Relaxed surfaces of Ni3Cu (I4/mmm)

Miller indices refer to the conventional cell with roughly a = 3.5 Å, c = 6.9 Å. A slab's termination, or an adsorbate's site, needn't be the most stable one. Unless it was free, the lattice is the bulk crystal's, which may come from another functional.

A (112) slab (5 Cu and 15 Ni atoms, net moment 10.3 μB), relaxed in r2SCAN:
20
Lattice="4.2757 0 0 0 4.9595 0 0 0 22.2205" pbc="T T F"
Cu 1.434 0 7.015
Ni 3.57 1.245 7.107
Ni 1.44 2.48 7.122
Ni 3.57 3.715 7.107
Ni 0.015 0 9.081
Ni 2.139 1.232 9.08
Cu 0.001 2.48 9.111
Ni 2.139 3.728 9.08
Cu 2.838 0 11.11
Ni 0.7 1.235 11.11
Ni 2.838 2.48 11.11
Ni 0.7 3.725 11.11
Ni 1.384 0 13.139
Ni 3.536 1.232 13.14
Cu 1.398 2.48 13.109
Ni 3.536 3.728 13.14
Ni 2.105 1.245 15.113
Ni 4.235 2.48 15.098
Ni 2.105 3.715 15.113
Cu 4.241 0 15.206

A (112) slab with O added as an adsorbate (10 Cu, 30 Ni and 1 O atoms, net moment 20.2 μB), relaxed in r2SCAN with the first 24 atoms held:
41
Lattice="4.2757 4.9595 0 -4.2757 4.9595 0 0 0 22.2205" pbc="T T F"
Cu -2.841 4.959 5.765
Cu 1.434 4.959 5.765
Ni -0.706 1.245 5.857
Ni 1.44 2.48 5.872
Ni -0.706 3.715 5.857
Ni -0.706 6.204 5.857
Ni 1.44 7.439 5.872
Ni -0.706 8.674 5.857
Ni -2.137 3.728 7.83
Ni 2.139 3.728 7.83
Ni -4.26 4.959 7.831
Ni 0.015 4.959 7.831
Ni -2.137 6.191 7.83
Ni 2.139 6.191 7.83
Cu 0.001 2.48 7.861
Cu 0.001 7.439 7.861
Ni 0.7 1.235 9.86
Ni -1.438 2.48 9.86
Ni 0.7 3.725 9.86
Cu -1.438 4.959 9.86
Cu 2.838 4.959 9.86
Ni 0.7 6.194 9.86
Ni -1.438 7.439 9.86
Ni 0.7 8.684 9.86
Ni -0.736 1.232 11.88
Cu 1.388 2.48 11.863
Ni -0.736 3.727 11.88
Ni -2.877 4.955 11.891
Ni 1.398 4.964 11.891
Ni -0.736 6.191 11.873
Cu 1.41 7.439 11.888
Ni -0.736 8.688 11.873
Ni 2.109 3.714 13.841
Ni -2.167 6.205 13.841
Ni -0.094 7.439 13.84
Ni 0.011 2.48 13.916
Ni -2.174 3.746 13.95
Cu -0.017 4.988 13.915
Ni 2.102 6.173 13.95
Cu -0.017 9.89 13.915
O -1.44 2.48 15.018

A (112) slab with O added as an adsorbate (10 Cu, 30 Ni and 1 O atoms, net moment 20.5 μB), relaxed in r2SCAN with the first 24 atoms held:
41
Lattice="4.2757 4.9595 0 -4.2757 4.9595 0 0 0 22.2205" pbc="T T F"
Cu -2.841 4.959 5.765
Cu 1.434 4.959 5.765
Ni -0.706 1.245 5.857
Ni 1.44 2.48 5.872
Ni -0.706 3.715 5.857
Ni -0.706 6.204 5.857
Ni 1.44 7.439 5.872
Ni -0.706 8.674 5.857
Ni -2.137 3.728 7.83
Ni 2.139 3.728 7.83
Ni -4.26 4.959 7.831
Ni 0.015 4.959 7.831
Ni -2.137 6.191 7.83
Ni 2.139 6.191 7.83
Cu 0.001 2.48 7.861
Cu 0.001 7.439 7.861
Ni 0.7 1.235 9.86
Ni -1.438 2.48 9.86
Ni 0.7 3.725 9.86
Cu -1.438 4.959 9.86
Cu 2.838 4.959 9.86
Ni 0.7 6.194 9.86
Ni -1.438 7.439 9.86
Ni 0.7 8.684 9.86
Cu 1.392 7.439 11.839
Ni -0.743 1.239 11.882
Cu 1.394 2.479 11.874
Ni -0.743 3.72 11.882
Ni -2.886 4.961 11.888
Ni 1.39 4.957 11.888
Ni -0.75 6.192 11.889
Ni -0.75 8.686 11.889
Ni -2.177 3.708 13.839
Ni 2.099 6.211 13.839
Ni -0.003 7.439 13.827
Ni -0.101 2.479 13.926
Cu 4.222 4.937 13.92
Cu -0.054 4.981 13.92
Ni 2.113 3.744 13.95
Ni -2.163 6.174 13.95
O 1.359 2.479 15.013
